Relaxed surfaces of Eu3InO (Pm-3m)

Miller indices refer to the conventional cell with roughly a = 5.1 Å. A slab's termination, or an adsorbate's site, needn't be the most stable one. Unless it was free, the lattice is the bulk crystal's, which may come from another functional.

A (100) slab with NH added as an adsorbate (Eu6HIn2NO2, net moment 0.1 μB), relaxed in RPBE with the first 5 atoms held:
12
Lattice="5.1109 0 0 0 5.1109 0 0 0 23.2552" pbc="T T F"
Eu 2.555 2.555 6.461
In 0 0 6.864
Eu 2.555 0 9.094
Eu 0 2.555 9.094
O 2.555 2.555 9.092
In 5.11 0.007 11.513
Eu 2.554 2.568 11.716
O 2.553 2.581 14.111
Eu 2.552 0.027 14.476
Eu 5.108 2.586 14.477
N 5.107 0.025 15.262
H 5.107 0.025 16.305
